Relaxed structures from a DFT study of the gas-phase silylation Nb((CH3)3CN)(N(CH3)2)3 + SiH4 → Nb((CH3)3CN)(N(CH3)2)2(SiH3) + HN(CH3)2

They can include metastable forms and fragments. Learned potentials proposed many of the starting structures.

The products' complex (10 C, 31 H, 4 N, 1 Nb and 1 Si atoms, singlet), relaxed in ωB97X-D3(BJ):
47
pbc="F F F"
Nb -0.487 0.358 -0.182
C 0.117 -1.654 3.215
H -0.01 -0.649 3.648
H -0.88 -2.074 3.012
H 0.619 -2.296 3.957
C 0.937 -1.574 1.92
C 1.061 -2.97 1.29
H 1.641 -2.923 0.355
H 0.062 -3.369 1.054
H 1.565 -3.67 1.976
C 2.33 -0.999 2.222
H 2.934 -0.941 1.302
H 2.871 -1.63 2.945
H 2.237 0.016 2.641
N 0.274 -0.694 0.988
C -3.248 1.338 -0.333
H -4.19 0.781 -0.5
H -3.505 2.32 0.111
H -2.807 1.53 -1.325
N -2.334 0.588 0.509
C -2.872 0.361 1.833
H -3.077 1.315 2.356
H -2.157 -0.211 2.436
H -3.823 -0.205 1.783
C 2.347 -0.121 -1.663
H 3.417 0.091 -1.837
H 1.864 -0.349 -2.622
H 2.245 -1 -1.015
N 1.662 1.024 -1.044
C 1.797 2.235 -1.865
H 1.295 3.08 -1.374
H 2.857 2.498 -2.029
H 1.328 2.066 -2.843
C -0.962 0.504 -3.126
H -1.935 0.346 -3.634
H -0.172 0.434 -3.905
H -0.961 1.551 -2.764
N -0.76 -0.418 -2.035
C -0.784 -1.802 -2.439
H -1.75 -2.08 -2.906
H 0.012 -2.038 -3.178
H -0.635 -2.455 -1.565
Si -0.1 2.696 0.992
H 1.321 3.169 1.17
H -0.696 2.773 2.362
H 2.089 1.21 -0.141
H -0.738 3.838 0.245
